Relaxed crystal structures

GeSiAs2 (P2/m), relaxed in r2SCAN:
{"group": "P2/m", "cell": {"a": 14.348, "b": 3.699, "c": 14.37, "beta": 89.09}, "sites": [["As", "2m", 0.1632, 0, 0.0455], ["Ge", "2m", 0.2872, 0, 0.9258], ["Ge", "2m", 0.4201, 0, 0.0309], ["As", "2n", 0.3953, 0.5, 0.14], ["Si", "2n", 0.2274, 0.5, 0.1289], ["As", "2n", 0.2907, 0.5, 0.8155], ["As", "2m", 0.9522, 0, 0.1695], ["Si", "2m", 0.0672, 0, 0.2865], ["Ge", "2m", 0.9679, 0, 0.4218], ["As", "2n", 0.8579, 0.5, 0.4034], ["Si", "2n", 0.8682, 0.5, 0.2356], ["As", "2n", 0.1718, 0.5, 0.288]]}

SnSiAs2 (P2/m), relaxed in r2SCAN:
{"group": "P2/m", "cell": {"a": 15.464, "b": 3.815, "c": 15.42, "beta": 85.82}, "sites": [["As", "2m", 0.1533, 0, 0.0417], ["Sn", "2m", 0.2732, 0, 0.9098], ["Sn", "2m", 0.4094, 0, 0.023], ["As", "2n", 0.3659, 0.5, 0.1339], ["Si", "2n", 0.2129, 0.5, 0.1146], ["As", "2n", 0.2748, 0.5, 0.7952], ["As", "2m", 0.9492, 0, 0.1741], ["Si", "2m", 0.062, 0, 0.2705], ["Sn", "2m", 0.9672, 0, 0.4166], ["As", "2n", 0.8546, 0.5, 0.3972], ["Si", "2n", 0.8731, 0.5, 0.2412], ["As", "2n", 0.1572, 0.5, 0.2647]]}

GeAs (P4/m), no spin, relaxed in r2SCAN:
{"group": "P4/m", "cell": {"a": 14.517, "c": 3.756}, "sites": [["As", "4j", 0.1648, 0.0439, 0], ["Ge", "4j", 0.289, 0.9298, 0], ["Ge", "4j", 0.4226, 0.0332, 0], ["As", "4k", 0.4027, 0.1404, 0.5], ["Ge", "4k", 0.2312, 0.1311, 0.5], ["As", "4k", 0.2936, 0.8217, 0.5]]}

GeSiAs2 (Cm), relaxed in r2SCAN:
{"group": "Cm", "cell": {"a": 18.478, "b": 3.73, "c": 12.308, "beta": 129.41}, "sites": [["Si", "2a", 0.0235, 0, 0.0752], ["As", "2a", 0.1897, 0, 0.25], ["As", "2a", 0.9399, 0, 0.1636], ["Ge", "2a", 0.6809, 0, 0.3707], ["Si", "2a", 0.5294, 0, 0.3143], ["As", "2a", 0.5545, 0, 0.5317], ["Ge", "2a", 0.4745, 0, 0.926], ["As", "2a", 0.3034, 0, 0.7393], ["As", "2a", 0.5568, 0, 0.8284], ["Ge", "2a", 0.815, 0, 0.6218], ["Si", "2a", 0.9668, 0, 0.6787], ["As", "2a", 0.9409, 0, 0.4606]]}

Ge2SiAs3 (C2/m), no spin, relaxed in r2SCAN:
{"group": "C2/m", "cell": {"a": 18.371, "b": 3.743, "c": 12.422, "beta": 129.1}, "sites": [["Ge", "4i", 0.0661, 0, 0.1243], ["Ge", "4i", 0.2753, 0, 0.5765], ["Si", "4i", 0.2188, 0, 0.1811], ["As", "4i", 0.1913, 0, 0.6715], ["As", "4i", 0.1932, 0, 0.9655], ["As", "4i", 0.4463, 0, 0.7602]]}

GeSiAs2 (Cm), relaxed in r2SCAN:
{"group": "Cm", "cell": {"a": 45.991, "b": 3.719, "c": 20.049, "beta": 106.65}, "sites": [["Ge", "2a", 0.0095, 0, 0.9766], ["Ge", "2a", 0.4901, 0, 0.0256], ["Ge", "2a", 0.522, 0, 0.8375], ["Ge", "2a", 0.5684, 0, 0.9395], ["Ge", "2a", 0.9751, 0, 0.1586], ["Ge", "2a", 0.5249, 0, 0.7173], ["Ge", "2a", 0.6197, 0, 0.926], ["Ge", "2a", 0.9686, 0, 0.2754], ["Ge", "2a", 0.3122, 0, 0.0365], ["Si", "2a", 0.9311, 0, 0.0572], ["Si", "2a", 0.9802, 0, 0.5719], ["Si", "2a", 0.0316, 0, 0.5769], ["Si", "2a", 0.4608, 0, 0.4147], ["Si", "2a", 0.5124, 0, 0.4207], ["Si", "2a", 0.1843, 0, 0.0226], ["Si", "2a", 0.1797, 0, 0.9034], ["Si", "2a", 0.7526, 0, 0.0601], ["Si", "2a", 0.7476, 0, 0.9408], ["As", "2a", 0.3619, 0, 0.0116], ["As", "2a", 0.8853, 0, 0.0934], ["As", "2a", 0.9893, 0, 0.8495], ["As", "2a", 0.0651, 0, 0.0164], ["As", "2a", 0.509, 0, 0.1529], ["As", "2a", 0.4343, 0, 0.9841], ["As", "2a", 0.4719, 0, 0.6396], ["As", "2a", 0.0562, 0, 0.698], ["As", "2a", 0.9414, 0, 0.4638], ["As", "2a", 0.5511, 0, 0.5284], ["As", "2a", 0.4368, 0, 0.2929], ["As", "2a", 0.0212, 0, 0.3541], ["As", "2a", 0.6556, 0, 0.0452], ["As", "2a", 0.1265, 0, 0.8522], ["As", "2a", 0.2325, 0, 0.1077], ["As", "2a", 0.6996, 0, 0.8558], ["As", "2a", 0.806, 0, 0.1109], ["As", "2a", 0.276, 0, 0.9179]]}

GeSiAs2 (Cm), relaxed in r2SCAN:
{"group": "Cm", "cell": {"a": 33.869, "b": 3.718, "c": 19.92, "beta": 110.59}, "sites": [["Ge", "2a", 0.9866, 0, 0.0208], ["Ge", "2a", 0.5158, 0, 0.9786], ["Ge", "2a", 0.4028, 0, 0.0423], ["Ge", "2a", 0.4657, 0, 0.1556], ["Ge", "2a", 0.0966, 0, 0.9533], ["Ge", "2a", 0.4615, 0, 0.2764], ["Ge", "2a", 0.5168, 0, 0.5656], ["Si", "2a", 0.0349, 0, 0.8446], ["Si", "2a", 0.0247, 0, 0.4272], ["Si", "2a", 0.9544, 0, 0.4152], ["Si", "2a", 0.3322, 0, 0.0427], ["Si", "2a", 0.7462, 0, 0.9345], ["Si", "2a", 0.7514, 0, 0.0526], ["Si", "2a", 0.1655, 0, 0.946], ["As", "2a", 0.5057, 0, 0.682], ["As", "2a", 0.0558, 0, 0.7403], ["As", "2a", 0.9095, 0, 0.9671], ["As", "2a", 0.012, 0, 0.152], ["As", "2a", 0.593, 0, 0.0311], ["As", "2a", 0.4906, 0, 0.8468], ["As", "2a", 0.0612, 0, 0.5529], ["As", "2a", 0.442, 0, 0.4802], ["As", "2a", 0.5369, 0, 0.3614], ["As", "2a", 0.9176, 0, 0.2903], ["As", "2a", 0.286, 0, 0.9171], ["As", "2a", 0.825, 0, 0.1144], ["As", "2a", 0.6721, 0, 0.8735], ["As", "2a", 0.2121, 0, 0.0709]]}

GeSiAs2 (Pm), relaxed in r2SCAN:
{"group": "Pm", "cell": {"a": 19.987, "b": 3.718, "c": 19.959, "beta": 108.52}, "sites": [["Ge", "1a", 0.022, 0, 0.9774], ["Ge", "1b", 0.9771, 0.5, 0.0254], ["Ge", "1b", 0.0507, 0.5, 0.8384], ["Ge", "1b", 0.1588, 0.5, 0.9444], ["Ge", "1a", 0.9428, 0, 0.1585], ["Ge", "1b", 0.0573, 0.5, 0.7178], ["Ge", "1b", 0.2788, 0.5, 0.936], ["Ge", "1b", 0.5634, 0.5, 0.0215], ["Si", "1a", 0.9282, 0, 0.2727], ["Si", "1a", 0.8405, 0, 0.0532], ["Si", "1a", 0.9534, 0, 0.5681], ["Si", "1a", 0.073, 0, 0.5773], ["Si", "1b", 0.9086, 0.5, 0.4095], ["Si", "1b", 0.0283, 0.5, 0.4198], ["Si", "1a", 0.4264, 0, 0.0385], ["Si", "1a", 0.416, 0, 0.92], ["As", "1b", 0.6797, 0.5, 1.0018], ["As", "1a", 0.734, 0, 0.0859], ["As", "1a", 0.9747, 0, 0.8481], ["As", "1a", 0.1512, 0, 0.0215], ["As", "1b", 0.0215, 0.5, 0.1546], ["As", "1b", 0.8474, 0.5, 0.9798], ["As", "1b", 0.9341, 0.5, 0.6354], ["As", "1a", 0.13, 0, 0.7009], ["As", "1a", 0.8629, 0, 0.4565], ["As", "1b", 0.1188, 0.5, 0.5305], ["As", "1b", 0.8566, 0.5, 0.2845], ["As", "1a", 0.0471, 0, 0.3526], ["As", "1b", 0.3612, 0.5, 0.061], ["As", "1a", 0.2932, 0, 0.8613], ["As", "1a", 0.5497, 0, 0.0969], ["As", "1b", 0.4805, 0.5, 0.8972]]}

GeSiAs2 (Cm), relaxed in r2SCAN:
{"group": "Cm", "cell": {"a": 16.748, "b": 3.727, "c": 9.916, "beta": 107.38}, "sites": [["Ge", "2a", 0, 0, 0], ["Ge", "2a", 0.1344, 0, 0.1873], ["Ge", "2a", 0.4354, 0, 0.6766], ["Si", "2a", 0.3318, 0, 0.7978], ["Si", "2a", 0.7032, 0, 0.5076], ["Si", "2a", 0.8034, 0, 0.386], ["As", "2a", 0.0308, 0, 0.7703], ["As", "2a", 0.1117, 0, 0.4234], ["As", "2a", 0.3971, 0, 0.418], ["As", "2a", 0.4135, 0, 0.0382], ["As", "2a", 0.7197, 0, 0.1461], ["As", "2a", 0.7381, 0, 0.7586]]}
